Relaxed structures: P63/mmc Tm(0001) on Fm-3m TaN(100)

7 cells of Tm(0001) on 8 of TaN(100), with [1-100] along [011]; the film is strained by +1.0% and +0.0% in the plane and −0.4% along its normal. The learned potential PET-MAD placed the film on the substrate, for up to three pairs of terminations. DFT then relaxed up to 6 Å on each side of the interface, with the rest of the substrate held and the rest of the film rigid, and the same atoms of each slab alone.

The interface (N48Ta48Tm35), relaxed in r2SCAN+rVV10:
131
Lattice="-6.2063 0 0 -3.1032 -12.4126 0 0 0 38.4" pbc="T T F"
N -6.484 -9.41 6.5
N -3.381 -9.41 6.5
N -6.484 -6.307 6.5
N -3.381 -6.307 6.5
N -6.484 -3.204 6.5
N -3.381 -3.204 6.5
N -3.381 -0.101 6.5
N -0.277 -0.101 6.5
Ta -8.037 -10.965 6.862
Ta -4.934 -10.965 6.862
Ta -8.037 -7.862 6.862
Ta -4.934 -7.862 6.862
Ta -4.934 -4.759 6.862
Ta -1.831 -4.759 6.862
Ta -4.934 -1.655 6.862
Ta -1.831 -1.655 6.862
Ta -6.444 -9.388 8.787
Ta -3.341 -9.388 8.787
Ta -6.444 -6.285 8.787
Ta -3.341 -6.285 8.787
Ta -6.444 -3.182 8.787
Ta -3.341 -3.182 8.787
Ta -3.341 -0.079 8.787
Ta -0.238 -0.079 8.787
N -7.995 -10.936 9.038
N -4.892 -10.936 9.038
N -7.995 -7.833 9.038
N -4.892 -7.833 9.038
N -4.892 -4.73 9.038
N -1.789 -4.73 9.038
N -4.892 -1.627 9.038
N -1.789 -1.627 9.038
N -6.507 -9.402 11.041
N -3.404 -9.402 11.041
N -6.507 -6.299 11.041
N -3.404 -6.299 11.041
N -6.507 -3.196 11.041
N -3.404 -3.196 11.041
N -3.404 -0.093 11.041
N -0.301 -0.093 11.041
Ta -8.05 -10.951 11.253
Ta -4.947 -10.951 11.253
Ta -8.05 -7.848 11.253
Ta -4.947 -7.848 11.253
Ta -4.947 -4.744 11.253
Ta -1.844 -4.744 11.253
Ta -4.947 -1.641 11.253
Ta -1.844 -1.641 11.253
Ta -3.196 -9.397 13.235
Ta -6.466 -6.367 13.24
Ta -6.443 -3.085 13.245
Ta -3.193 -0.031 13.245
Ta -6.554 -9.348 13.265
Ta -3.46 -6.185 13.255
Ta -3.479 -3.27 13.253
Ta -0.345 -0.108 13.268
N -7.989 -11.056 13.479
N -4.87 -10.797 13.463
N -4.869 -7.898 13.473
N -8.081 -7.732 13.538
N -5.063 -4.74 13.499
N -1.779 -4.711 13.465
N -1.886 -1.727 13.489
N -4.858 -1.533 13.471
N -6.527 -9.424 15.509
N -3.28 -9.411 15.466
N -6.434 -6.329 15.479
N -3.414 -6.184 15.51
N -3.451 -3.269 15.51
N -6.429 -3.045 15.49
N -0.369 -0.136 15.51
N -3.26 -0.004 15.496
Ta -8.052 -11.051 15.71
Ta -4.87 -10.831 15.7
Ta -4.88 -7.904 15.703
Ta -8.059 -7.787 15.731
Ta -5.073 -4.706 15.723
Ta -1.74 -4.683 15.696
Ta -1.915 -1.696 15.712
Ta -4.845 -1.541 15.691
Ta -3.28 -9.311 17.704
Ta -6.519 -9.237 17.712
Ta -6.62 -6.35 17.72
Ta -3.339 -6.414 17.704
Ta -6.621 -3.224 17.733
Ta -3.293 -3.135 17.746
Ta -3.453 -0.088 17.741
Ta -0.121 -0.056 17.739
N -4.916 -10.868 17.826
N -4.938 -4.81 17.826
N -7.974 -10.846 17.913
N -1.922 -4.801 17.931
N -4.965 -1.769 17.861
N -1.782 -1.486 17.86
N -4.944 -7.799 18.027
N -8.047 -7.836 18.218
Tm -4.874 -10.236 20.103
Tm -4.951 -5.463 20.098
Tm -7.97 -11.151 20.241
Tm -4.942 -2.066 20.171
Tm -1.824 -1.197 20.167
Tm -1.851 -4.507 20.261
Tm -8.125 -7.835 20.463
Tm -6.052 -7.86 23.081
Tm -6.159 -11.475 23.167
Tm -3.008 -9.645 23.203
Tm -3.026 -6.066 23.196
Tm -6.166 -4.242 23.167
Tm -3.082 -2.582 23.155
Tm -6.182 -0.715 23.158
Tm -8.168 -11.403 25.906
Tm -5.065 -9.63 25.906
Tm -8.168 -7.856 25.906
Tm -5.065 -6.083 25.906
Tm -1.962 -4.31 25.906
Tm -5.065 -2.537 25.906
Tm -1.962 -0.764 25.906
Tm -6.106 -11.405 28.793
Tm -3.003 -9.632 28.793
Tm -6.106 -7.858 28.793
Tm -3.003 -6.085 28.793
Tm -6.106 -4.312 28.793
Tm -3.003 -2.539 28.793
Tm -6.106 -0.765 28.793
Tm -8.16 -11.417 31.568
Tm -5.057 -9.644 31.568
Tm -8.16 -7.871 31.568
Tm -5.057 -6.097 31.568
Tm -1.954 -4.324 31.568
Tm -5.057 -2.551 31.568
Tm -1.954 -0.778 31.568

The strained slab of P63/mmc Tm(0001) alone (Tm35), relaxed in r2SCAN+rVV10:
35
Lattice="-6.2063 0 0 -3.1032 -12.4126 0 0 0 25.6" pbc="T T F"
Tm -8.153 -11.362 7.374
Tm -5.05 -9.589 7.371
Tm -8.154 -7.816 7.367
Tm -5.05 -6.043 7.371
Tm -1.947 -4.27 7.373
Tm -5.05 -2.496 7.371
Tm -1.946 -0.723 7.369
Tm -6.103 -11.361 10.061
Tm -3 -9.588 10.061
Tm -6.104 -7.815 10.06
Tm -3 -6.042 10.061
Tm -6.103 -4.269 10.062
Tm -3 -2.495 10.061
Tm -6.103 -0.722 10.062
Tm -8.167 -11.364 12.816
Tm -5.064 -9.591 12.816
Tm -1.961 -7.818 12.816
Tm -5.064 -6.045 12.816
Tm -1.961 -4.271 12.816
Tm -5.064 -2.498 12.816
Tm -1.961 -0.725 12.816
Tm -6.105 -11.366 15.703
Tm -3.002 -9.593 15.703
Tm -6.105 -7.82 15.703
Tm -3.002 -6.046 15.703
Tm -6.105 -4.273 15.703
Tm -3.002 -2.5 15.703
Tm -6.105 -0.727 15.703
Tm -8.159 -11.379 18.478
Tm -5.056 -9.605 18.478
Tm -8.159 -7.832 18.478
Tm -5.056 -6.059 18.478
Tm -1.953 -4.285 18.478
Tm -5.056 -2.512 18.478
Tm -1.953 -0.739 18.478
